Relaxed structures from a DFT study of a Ge dangling bond (backed by two O and one Ge) near the interface of GeO2 on Ge(001) (model 2)

They can include metastable forms and reference structures, such as a clean host or a free molecule. Learned potentials proposed many of the starting structures, and made any amorphous part.

A periodic cell (Ge248H7O128, charge +1), relaxed in HSE06:
383
Lattice="11.3532 11.3532 0 -11.3532 11.3532 0 -0.3471 0.6245 28.2975" pbc="T T T"
O -0.238 2.52 0.098
O -0.243 13.852 0.094
Ge 4.593 15.686 0.089
O -5.133 8.18 0.159
O 6.232 8.171 0.161
O 0.664 8.396 0.193
Ge -3.705 13.036 0.216
Ge 7.651 13.041 0.189
Ge -6.806 15.697 0.175
O 0.643 19.728 0.17
O 3.997 9.806 0.343
O -7.379 9.791 0.396
O -1.505 10.167 0.918
O 9.848 10.163 0.907
O -1.805 4.512 1.048
O -1.801 15.868 1.027
Ge 5.213 8.973 1.347
Ge 2.882 5.733 1.438
Ge -6.133 8.968 1.369
Ge 2.916 17.086 1.367
Ge 5.865 14.191 1.547
Ge -0.288 20.364 1.536
Ge -2.944 5.736 1.642
Ge -0.286 9.021 1.552
Ge 8.704 11.346 1.631
Ge -5.489 14.192 1.577
Ge -2.95 17.075 1.641
Ge -2.641 11.352 1.654
Ge 2.252 12.115 1.746
Ge 0.385 2.446 1.761
Ge -9.111 12.12 1.779
Ge 0.395 13.797 1.753
Ge -7.232 7.286 2.841
Ge -4.447 10.162 2.829
Ge 6.899 10.161 2.814
Ge 1.389 15.787 2.809
Ge 1.369 4.421 2.854
Ge -1.541 7.323 2.862
Ge 4.118 7.305 2.852
Ge 4.197 13.006 2.949
Ge -1.547 18.673 2.853
Ge -10.074 10.224 3.006
Ge 1.288 10.236 3.004
Ge -7.158 13.005 2.974
Ge -1.427 1.5 3.123
Ge -1.411 12.861 3.134
Ge -4.37 15.75 3.089
Ge 6.973 15.753 3.067
Ge -0.096 5.861 4.249
Ge -0.086 17.21 4.229
Ge -8.639 8.697 4.301
Ge -3.028 8.696 4.274
Ge 2.715 8.711 4.31
Ge 8.32 8.697 4.267
Ge 5.573 11.542 4.347
Ge -2.894 2.997 4.407
Ge 2.8 3.116 4.38
Ge -5.811 5.915 4.354
Ge 5.544 5.922 4.358
Ge -5.778 11.537 4.362
Ge -2.884 14.348 4.423
Ge 2.806 14.476 4.354
Ge -0.075 11.487 4.582
Ge 11.262 11.479 4.575
Ge 1.292 7.279 5.724
Ge 1.292 18.624 5.72
Ge 1.385 1.639 5.798
Ge -1.469 4.452 5.755
Ge 4.154 4.517 5.819
Ge -4.354 7.287 5.768
Ge 6.999 7.294 5.773
Ge -7.196 10.09 5.751
Ge -1.606 10.058 5.801
Ge 4.161 10.103 5.753
Ge 9.737 10.057 5.804
Ge -4.357 12.949 5.795
Ge 1.401 13.004 5.797
Ge 6.99 12.951 5.784
Ge -1.453 15.809 5.756
Ge 4.155 15.863 5.813
Ge -0.063 3.04 7.199
Ge -2.92 5.855 7.162
Ge 2.707 5.902 7.208
Ge -5.775 8.695 7.192
Ge -0.145 8.659 7.179
Ge 5.578 8.707 7.197
Ge -8.587 11.538 7.184
Ge -2.957 11.521 7.218
Ge 2.778 11.55 7.191
Ge 8.384 11.528 7.215
Ge -5.773 14.403 7.186
Ge -0.049 14.396 7.203
Ge 5.581 14.402 7.185
Ge -2.912 17.214 7.16
Ge 2.709 17.246 7.205
Ge -0.149 20.005 7.173
Ge 1.296 10.128 8.55
Ge 1.286 21.476 8.544
Ge -1.517 1.611 8.592
Ge -4.344 4.455 8.596
Ge 1.322 4.455 8.638
Ge -1.522 7.241 8.625
Ge -7.195 7.282 8.613
Ge 4.153 7.294 8.615
Ge -4.37 10.117 8.631
Ge 6.983 10.126 8.64
Ge -7.188 12.97 8.603
Ge -1.498 12.954 8.59
Ge 4.179 12.974 8.616
Ge -4.342 15.813 8.589
Ge -1.52 18.594 8.633
Ge 1.333 15.806 8.651
Ge -2.924 3.048 10.014
Ge -2.957 8.661 10.021
Ge 2.716 8.735 9.978
Ge -0.083 11.536 10.026
Ge -5.775 11.567 10.022
Ge 5.598 11.585 10.042
Ge -8.611 14.374 10.044
Ge -2.922 14.388 9.987
Ge -5.778 17.207 10.028
Ge 5.579 17.198 10.038
Ge -2.958 20.017 10.026
Ge 2.712 20.074 9.96
Ge -0.111 22.882 10.007
Ge -0.102 5.849 10.063
Ge 2.763 14.378 10.059
Ge -0.098 17.197 10.072
Ge 1.345 7.297 11.414
Ge -7.231 10.135 11.364
Ge -1.513 10.073 11.403
Ge 4.141 10.149 11.375
Ge -10.058 12.955 11.442
Ge -4.361 13.017 11.414
Ge 1.354 18.654 11.417
Ge -1.522 21.43 11.412
Ge -1.53 4.439 11.481
Ge -4.379 7.271 11.477
Ge 1.34 12.951 11.475
Ge 7.014 13.023 11.457
Ge -7.184 15.786 11.474
Ge -1.533 15.759 11.462
Ge 4.188 15.781 11.501
Ge -4.387 18.626 11.474
Ge -2.976 11.511 12.73
Ge -5.885 8.698 12.81
Ge -0.078 8.675 12.843
Ge 5.488 8.726 12.82
Ge -8.614 11.515 12.811
Ge 8.393 11.508 12.777
Ge -0.088 20.017 12.836
Ge -0.115 3.014 12.892
Ge -2.946 5.867 12.919
Ge 2.761 5.904 12.857
Ge 2.819 11.547 12.865
Ge -5.759 14.387 12.928
Ge -0.094 14.368 12.894
Ge -2.967 17.171 12.874
Ge 2.772 17.262 12.86
Ge 5.63 14.413 12.974
Ge -4.49 10.198 14.123
Ge 1.317 4.514 14.245
Ge 1.428 10.037 14.202
Ge 6.907 10.166 14.177
Ge -1.566 12.837 14.178
Ge 9.805 12.853 14.219
Ge -1.466 18.545 14.24
Ge 1.376 21.407 14.221
Ge -1.444 7.253 14.316
Ge 4.124 7.336 14.34
Ge -7.22 12.906 14.258
Ge 1.326 15.884 14.256
Ge 4.247 12.903 14.356
Ge -4.376 15.825 14.408
Ge 4.135 18.671 14.373
Ge -4.317 4.499 14.458
Ge -3.139 8.666 15.407
Ge -3.102 19.921 15.388
Ge 0.064 11.544 15.488
Ge 2.84 14.5 15.541
Ge -11.33 11.53 15.559
Ge -2.938 14.251 15.598
Ge -8.553 14.466 15.555
Ge -5.916 11.401 15.728
Ge 8.418 14.239 15.666
Ge -0.099 5.811 15.81
Ge -5.444 6.325 15.823
Ge 2.686 8.681 15.83
Ge -0.131 17.179 15.797
Ge -5.497 17.65 15.775
Ge 2.628 19.991 15.805
Ge 5.638 11.452 15.854
O -4.237 7.571 16.236
O -4.219 18.794 16.163
H -7.632 15.323 16.44
H 3.68 15.363 16.494
O 8.833 9.472 16.768
O -2.532 9.727 16.803
Ge 1.273 13.185 16.778
Ge -4.408 12.878 16.948
Ge -10.069 13.147 16.87
Ge -1.211 3.952 16.981
Ge -1.247 15.313 16.953
Ge 7.057 12.943 17.221
Ge 1.09 7.376 17.29
Ge -7.379 10.026 17.279
Ge -0.735 10.117 17.304
Ge 4.046 10.12 17.272
Ge 0.999 18.787 17.303
Ge -0.965 21.462 17.253
O 5.215 6.2 17.43
O 0.046 14.239 17.52
O 5.331 17.502 17.488
O 0.105 2.923 17.591
O -0.11 8.591 17.844
O -0.05 20.089 17.882
Ge -3.157 11.087 18.041
O -5.248 13.898 18.134
O 5.904 14.046 18.064
O -2.135 4.27 18.445
Ge -8.696 11.835 18.443
Ge 2.592 11.897 18.354
O -2.159 15.583 18.427
O -6.807 8.819 18.477
O 4.549 8.908 18.488
O 9.979 11.259 18.509
O -1.484 11.078 18.597
O 1.66 6.579 18.764
Ge -6.072 7.274 18.838
Ge 5.268 7.338 18.771
O 1.603 17.964 18.755
Ge 8.347 11.781 18.94
O -4.3 10.272 19.035
O 7.338 10.334 18.975
O 3.353 13.302 19.141
O -7.716 13.018 19.326
O 1.444 11.044 19.398
O -9.809 10.959 19.483
Ge 5.002 13.699 19.517
O 6.778 7.696 19.577
Ge -6.12 13.624 19.619
O -4.605 7.653 19.736
O 4.377 6.408 19.958
O 4.373 17.644 19.967
Ge -1.579 4.296 20.09
Ge -1.556 15.552 20.056
O 5.643 12.219 20.183
O -0.621 5.75 20.262
Ge 1.125 5.863 20.278
Ge 7.262 9.212 20.287
H 8.486 12.491 20.28
O -0.658 17.041 20.254
Ge 1.081 17.224 20.259
Ge -4.132 9.192 20.404
O 1.759 4.229 20.513
O -0.577 14.169 20.474
O 1.786 15.617 20.477
O -0.672 2.884 20.574
O -5.194 12.483 20.557
O -6.194 15.042 20.578
O 5.142 14.932 20.716
O -3.06 4.158 20.969
O -2.508 9.12 20.965
O -2.991 15.357 20.991
O -2.546 20.329 21.016
Ge -10.367 11.203 21.117
Ge 1.054 11.254 21.095
Ge -6.337 16.66 21.146
Ge 4.948 16.577 21.222
Ge 0.846 3.022 21.426
O -0.63 11.072 21.409
Ge 0.907 14.375 21.371
O -0.714 22.345 21.359
O -9.803 12.802 21.542
O 1.677 12.83 21.519
O 6.315 9.935 21.586
O 1.547 6.836 21.66
O -5.008 9.907 21.738
O 1.458 18.177 21.666
Ge 5.703 11.548 21.788
O 1.831 9.939 21.903
O -7.375 11.154 21.945
Ge -5.673 11.51 21.905
O -4.851 17.218 21.852
O -4.981 5.797 22.036
O 1.626 21.221 22.018
O -7.472 8.198 22.209
O 3.953 8.248 22.331
Ge -1.651 9.96 22.254
Ge -1.658 21.19 22.253
O 3.844 5.343 22.429
Ge -3.558 16.194 22.394
Ge -3.545 4.915 22.451
O 3.722 16.651 22.453
Ge -8.123 9.758 22.637
O 4.176 11.271 22.561
Ge 2.965 6.819 22.672
O 6.503 12.744 22.738
Ge 2.887 18.158 22.658
Ge 3.302 9.8 22.792
O -2.203 5.922 22.896
O 0.546 3.591 23.037
O 0.527 14.925 22.972
O -2.223 17.096 23.038
O -1.006 8.606 23.129
O -1.008 19.826 23.11
O 8.772 10.852 23.334
O -2.609 10.983 23.303
O -5.398 12.332 23.395
O -4.176 15.037 23.511
Ge -2.024 7.373 23.832
O 7.521 15.163 23.75
Ge -2.053 18.633 23.843
O -3.657 7.993 24.007
O -3.684 19.264 23.999
O 0.65 11.062 24.219
Ge 6.74 13.679 24.181
O -10.687 11.068 24.264
Ge -4.755 13.646 24.331
O 2.648 6.91 24.387
O -8.256 9.795 24.402
H 1.367 10.428 24.394
H -9.895 10.524 24.401
O 2.624 18.36 24.369
O 2.938 9.698 24.515
Ge 0.939 14.626 24.634
Ge 0.952 3.275 24.697
O 2.592 14.078 24.746
O -8.735 14.104 24.809
Ge 8.476 11.174 25.02
Ge -2.885 11.26 25.011
O 5.355 14.137 25.12
O 7.857 12.8 25.181
O -3.435 12.913 25.202
O -1.121 7.058 25.264
Ge -7.981 8.29 25.302
O -1.164 18.402 25.302
O 0.704 4.814 25.436
O -6.241 8.177 25.378
Ge 3.338 8.195 25.358
O 5.084 8.165 25.369
Ge -4.532 8.538 25.419
Ge 6.802 8.463 25.413
O -0.078 13.471 25.449
O -5.951 14.283 25.421
O 0.7 16.173 25.359
O -0.066 2.113 25.502
O -4.178 10.239 25.607
O 7.173 10.161 25.607
Ge 0.14 11.759 25.723
Ge -11.215 11.748 25.767
O -1.473 11.128 26.034
Ge 3.836 14.097 25.956
O 9.878 11.111 26.063
Ge -7.55 14.129 26.081
Ge -0.582 5.698 26.183
Ge -0.563 17.036 26.171
O -1.948 16.033 26.546
O -1.976 4.709 26.556
O -3.827 7.595 26.703
O -3.866 18.863 26.699
O 2.486 19.648 26.793
O 2.505 8.165 26.87
O -10.074 11.331 27.025
O 1.292 11.345 26.975
O -7.534 12.649 27.017
O 3.837 12.665 26.966
O 3.556 15.491 26.975
O -7.935 15.473 27.129
H 6.647 13.181 27.208
H -4.722 13.129 27.263
O 0.137 6.4 27.597
O 0.224 17.728 27.554
O -6.053 17.464 27.699
O 5.372 17.461 27.669
Ge -8.683 11.773 28.024
Ge 2.686 11.786 27.973
Ge 1.339 19.011 27.997
Ge -2.172 3.88 28.088
Ge 1.303 7.623 28.058
Ge -2.172 15.221 28.081
Ge -4.727 7.242 28.157
Ge -4.76 18.564 28.168

A periodic cell (Ge248H7O128, net moment 1 μB), relaxed in HSE06:
383
Lattice="11.3532 11.3532 0 -11.3532 11.3532 0 -0.3471 0.6245 28.2975" pbc="T T T"
O -0.24 2.503 0.097
O -0.239 13.863 0.094
Ge -6.767 15.682 0.104
Ge 4.578 15.682 0.114
O -5.131 8.176 0.159
O 6.22 8.179 0.157
O 0.65 8.368 0.18
Ge -3.704 13.034 0.193
Ge 7.647 13.028 0.197
O 0.658 19.726 0.183
O -7.365 9.805 0.352
O 3.989 9.808 0.358
O -1.507 10.153 0.91
O 9.848 10.154 0.91
O -1.805 4.505 1.041
O -1.803 15.863 1.04
Ge 2.91 5.71 1.406
Ge -6.145 8.97 1.353
Ge 5.21 8.972 1.355
Ge 2.904 17.061 1.413
Ge -0.287 9.007 1.543
Ge -0.283 20.362 1.544
Ge -2.945 5.725 1.646
Ge -2.649 11.339 1.633
Ge 8.706 11.339 1.638
Ge -5.488 14.186 1.554
Ge 5.863 14.183 1.556
Ge -2.944 17.083 1.643
Ge 0.391 2.439 1.759
Ge -9.101 12.115 1.763
Ge 2.248 12.116 1.766
Ge 0.388 13.793 1.758
Ge 1.384 4.417 2.837
Ge -7.236 7.289 2.843
Ge 4.12 7.289 2.843
Ge -4.454 10.155 2.818
Ge 6.902 10.155 2.822
Ge 1.38 15.767 2.842
Ge -1.541 7.315 2.86
Ge -1.539 18.67 2.861
Ge -10.067 10.226 3.001
Ge 1.284 10.224 3.001
Ge -7.153 13.003 2.961
Ge 4.198 13.002 2.964
Ge -1.422 1.497 3.124
Ge -1.425 12.85 3.122
Ge -4.377 15.749 3.071
Ge 6.975 15.745 3.074
Ge -0.087 5.853 4.241
Ge -0.088 17.207 4.244
Ge -8.638 8.698 4.304
Ge -3.031 8.691 4.269
Ge 2.715 8.698 4.303
Ge 8.325 8.691 4.271
Ge -2.891 2.992 4.412
Ge 2.805 3.111 4.371
Ge -5.81 5.914 4.354
Ge 5.545 5.915 4.354
Ge -5.776 11.536 4.355
Ge 5.577 11.536 4.357
Ge -2.891 14.346 4.409
Ge 2.804 14.463 4.374
Ge -0.087 11.477 4.573
Ge 11.269 11.477 4.574
Ge 1.293 7.271 5.724
Ge 1.294 18.625 5.725
Ge 1.392 1.636 5.796
Ge -1.461 4.448 5.754
Ge 4.156 4.51 5.816
Ge -4.353 7.284 5.767
Ge 7.001 7.284 5.768
Ge -7.192 10.092 5.751
Ge -1.61 10.052 5.8
Ge 4.16 10.091 5.751
Ge 9.745 10.053 5.802
Ge -4.357 12.947 5.791
Ge 6.995 12.947 5.793
Ge 1.39 12.988 5.797
Ge -1.462 15.801 5.754
Ge 4.155 15.864 5.817
Ge -0.056 3.035 7.198
Ge -2.916 5.854 7.16
Ge 2.71 5.894 7.208
Ge -5.772 8.696 7.192
Ge -0.145 8.653 7.178
Ge 5.581 8.696 7.191
Ge -8.581 11.538 7.186
Ge -2.959 11.519 7.217
Ge 2.77 11.537 7.187
Ge 8.394 11.519 7.216
Ge -5.772 14.4 7.186
Ge -0.056 14.388 7.199
Ge 5.581 14.4 7.188
Ge -2.916 17.206 7.161
Ge 2.71 17.248 7.209
Ge -0.143 20.007 7.179
Ge -1.502 1.598 8.592
Ge 1.327 4.449 8.641
Ge -4.342 4.454 8.595
Ge -1.523 7.24 8.627
Ge -7.192 7.284 8.615
Ge 4.16 7.284 8.613
Ge -4.37 10.117 8.634
Ge 1.295 10.121 8.553
Ge 6.983 10.117 8.632
Ge -1.501 12.95 8.592
Ge -7.185 12.97 8.607
Ge 4.168 12.969 8.607
Ge -4.342 15.806 8.594
Ge 1.327 15.802 8.642
Ge -1.522 18.593 8.626
Ge 1.297 21.474 8.554
Ge -2.924 3.029 9.995
Ge -2.955 8.663 10.026
Ge 2.722 8.723 9.971
Ge -0.087 11.533 10.027
Ge -5.772 11.57 10.027
Ge 5.582 11.569 10.025
Ge -2.923 14.381 9.994
Ge -5.773 17.201 10.036
Ge 5.58 17.202 10.039
Ge -2.955 20.017 10.023
Ge 2.724 20.076 9.975
Ge -0.087 22.886 10.024
Ge -0.103 5.841 10.06
Ge -8.601 14.375 10.052
Ge 2.751 14.375 10.053
Ge -0.103 17.195 10.06
Ge 1.351 7.29 11.404
Ge -7.216 10.14 11.383
Ge -1.515 10.077 11.412
Ge 4.135 10.139 11.378
Ge -4.359 13.01 11.426
Ge 6.993 13.01 11.427
Ge 1.352 18.643 11.406
Ge -1.514 21.43 11.408
Ge -1.534 4.413 11.459
Ge -4.38 7.274 11.481
Ge -10.025 12.954 11.472
Ge 1.33 12.953 11.476
Ge -7.176 15.783 11.489
Ge -1.532 15.764 11.458
Ge 4.178 15.781 11.49
Ge -4.379 18.627 11.475
Ge 8.377 11.509 12.749
Ge -5.857 8.724 12.834
Ge -0.073 8.662 12.826
Ge 5.492 8.719 12.824
Ge -2.977 11.512 12.752
Ge -0.073 20.017 12.825
Ge -0.106 3.022 12.891
Ge -2.958 5.824 12.884
Ge 2.76 5.904 12.86
Ge -8.559 11.532 12.86
Ge 2.799 11.532 12.86
Ge -5.746 14.389 12.945
Ge -0.105 14.375 12.895
Ge 5.604 14.386 12.948
Ge -2.957 17.178 12.878
Ge 2.762 17.256 12.861
Ge -1.445 7.2 14.241
Ge 1.394 10.053 14.207
Ge -4.43 10.173 14.185
Ge 6.917 10.166 14.172
Ge -1.577 12.865 14.185
Ge 9.776 12.864 14.18
Ge -1.444 18.55 14.237
Ge 1.389 21.407 14.212
Ge 1.323 4.52 14.261
Ge 4.118 7.338 14.346
Ge -7.128 12.894 14.338
Ge 4.227 12.886 14.346
Ge 1.33 15.869 14.265
Ge 4.117 18.693 14.348
Ge -4.361 15.832 14.417
Ge 6.992 15.827 14.42
Ge -3.081 8.572 15.399
Ge -3.087 19.92 15.383
Ge -0.039 11.492 15.495
Ge -0.038 22.855 15.498
Ge -2.95 14.262 15.637
Ge 8.4 14.253 15.634
Ge -8.556 14.448 15.554
Ge 2.794 14.435 15.563
Ge -0.105 5.846 15.806
Ge -5.499 6.294 15.775
Ge 2.674 8.691 15.816
Ge -5.734 11.449 15.839
Ge 5.631 11.441 15.839
Ge -0.1 17.201 15.802
Ge -5.498 17.647 15.777
Ge 2.669 20.044 15.82
O -4.22 7.446 16.132
O -4.218 18.797 16.135
H -7.713 15.307 16.508
H 3.637 15.296 16.516
Ge 1.203 1.777 16.777
O -2.508 9.385 16.841
Ge 1.195 13.118 16.787
O -2.513 20.758 16.809
Ge -1.239 15.348 16.949
Ge -1.247 3.989 16.952
Ge -0.954 10.081 17.243
Ge 7.059 12.943 17.182
Ge -4.307 12.963 17.193
Ge -0.967 21.449 17.241
Ge 1.059 7.452 17.295
Ge -7.322 10.131 17.259
Ge 4.042 10.118 17.263
Ge 1.047 18.812 17.302
O 5.255 17.576 17.449
O 0.054 2.921 17.516
O 5.261 6.208 17.452
O 0.052 14.272 17.521
O 0.013 8.752 17.888
O 0 20.118 17.883
O -5.436 14.072 18.045
O 5.919 14.064 18.016
Ge -8.765 11.907 18.358
Ge 2.594 11.893 18.363
O -2.13 15.656 18.441
O -2.137 4.259 18.453
O -6.755 8.943 18.476
O 4.571 8.912 18.482
O -1.29 11.291 18.466
O 9.987 11.251 18.495
O 1.653 6.603 18.74
Ge -6.035 7.378 18.775
Ge 5.298 7.351 18.788
O 1.636 17.968 18.753
Ge 8.359 11.801 18.909
O 7.336 10.364 18.98
Ge -2.872 11.9 18.998
O -3.878 10.433 19.051
O -7.998 13.345 19.093
O 3.364 13.33 19.098
O -9.747 11.002 19.501
O 1.635 10.973 19.513
Ge -6.354 13.736 19.492
Ge 5.008 13.743 19.469
O 6.788 7.731 19.634
O -4.528 7.765 19.582
O 4.408 6.394 19.962
O 4.432 17.787 19.961
Ge -1.51 4.241 20.072
Ge -1.531 15.616 20.07
O -5.724 12.26 20.177
O 5.67 12.286 20.172
H 8.513 12.526 20.241
O -0.593 5.719 20.268
Ge 1.148 5.9 20.264
Ge -4.027 9.267 20.313
Ge 7.282 9.262 20.308
O -0.605 17.084 20.294
Ge 1.137 17.256 20.277
O -0.526 2.85 20.46
O 1.841 4.295 20.54
O -0.566 14.213 20.467
O 1.816 15.643 20.54
O 5.158 15.017 20.622
O -6.208 14.993 20.667
O -2.955 15.399 21.028
O -2.511 20.422 21.03
O -2.916 4.012 21.056
O -2.508 8.995 21.094
Ge 1.07 11.247 21.133
Ge -10.265 11.258 21.141
Ge 5.037 16.663 21.144
Ge -6.343 16.645 21.169
Ge 0.933 3.048 21.396
O -0.634 11.015 21.359
Ge 0.902 14.4 21.394
O -0.61 22.394 21.387
O 1.56 6.897 21.634
O -5.013 9.981 21.589
O 6.335 9.998 21.602
O -9.675 12.849 21.571
O 1.641 12.845 21.556
O 1.574 18.242 21.647
O -4.822 5.847 21.847
Ge -5.644 11.587 21.776
Ge 5.696 11.604 21.769
O -4.863 17.191 21.894
O -9.544 9.965 22.033
O 1.771 9.963 22.056
O -7.373 8.293 22.345
O 3.963 8.302 22.326
Ge -1.601 9.904 22.284
Ge -1.614 21.281 22.263
Ge -3.481 4.911 22.425
Ge -3.498 16.264 22.428
O 3.872 16.74 22.435
O 3.838 5.39 22.452
O 4.146 11.32 22.494
O -7.165 11.306 22.562
Ge 2.968 6.876 22.659
O -4.849 12.785 22.731
Ge 2.989 18.215 22.664
Ge -8.026 9.836 22.835
Ge 3.311 9.845 22.818
O 6.46 12.798 22.752
O -2.139 5.89 22.927
O -2.158 17.251 22.918
O 0.509 3.59 22.993
O 0.492 14.934 22.998
O -0.942 8.58 23.194
O -0.969 19.937 23.153
O -2.542 10.941 23.329
O 8.796 10.953 23.319
Ge -2 7.353 23.849
O -3.919 15.236 23.756
O 7.404 15.258 23.755
Ge -2.013 18.715 23.836
O -3.644 7.951 24.011
O -3.654 19.318 24.003
Ge -4.635 13.719 24.177
Ge 6.705 13.736 24.187
O -10.733 11.048 24.264
O 0.617 11.066 24.266
O 2.635 6.985 24.371
H -9.999 10.434 24.428
H 1.357 10.458 24.422
O 2.659 18.304 24.378
O -8.357 9.738 24.566
O 3.015 9.766 24.558
Ge 0.921 3.277 24.651
Ge 0.915 14.633 24.656
O -8.781 14.078 24.762
O 2.57 14.089 24.762
Ge -2.884 11.228 25.014
Ge 8.463 11.241 25.005
O -6.018 14.135 25.136
O -3.501 12.854 25.173
O 7.855 12.871 25.166
O 5.336 14.151 25.167
O -1.147 7.059 25.319
O -1.147 18.421 25.299
O 0.694 4.817 25.396
O -6.238 8.148 25.379
Ge 3.363 8.232 25.363
O 5.109 8.15 25.377
Ge -4.529 8.496 25.416
Ge 6.817 8.51 25.41
O 0.687 16.177 25.391
Ge 3.368 19.562 25.37
O -0.101 2.12 25.459
O -0.099 13.48 25.48
O -4.196 10.207 25.573
O 7.147 10.222 25.564
Ge -11.241 11.764 25.759
Ge 0.113 11.768 25.769
Ge -7.535 14.098 25.97
Ge 3.808 14.106 25.979
O -1.504 11.148 26.086
O 9.845 11.15 26.073
Ge -0.577 5.683 26.191
Ge -0.585 17.048 26.18
O -1.966 4.685 26.557
O -1.972 16.05 26.553
O -3.829 7.571 26.715
O -3.829 18.941 26.708
O 2.52 8.177 26.872
O 2.527 19.509 26.879
O -10.091 11.359 27.015
O 1.263 11.353 27.02
O -7.532 12.661 26.973
O 3.814 12.664 26.975
O -7.814 15.488 26.994
O 3.52 15.489 27.009
H -4.711 13.175 27.212
H 6.641 13.162 27.218
O 0.182 6.357 27.598
O 0.167 17.722 27.59
O -5.992 17.46 27.68
O 5.351 17.458 27.685
Ge -8.677 11.789 27.991
Ge 2.675 11.789 27.997
Ge -2.175 3.864 28.09
Ge 1.318 7.614 28.052
Ge -2.173 15.225 28.086
Ge 1.315 18.963 28.055
Ge -4.737 7.231 28.167
Ge -4.732 18.591 28.161
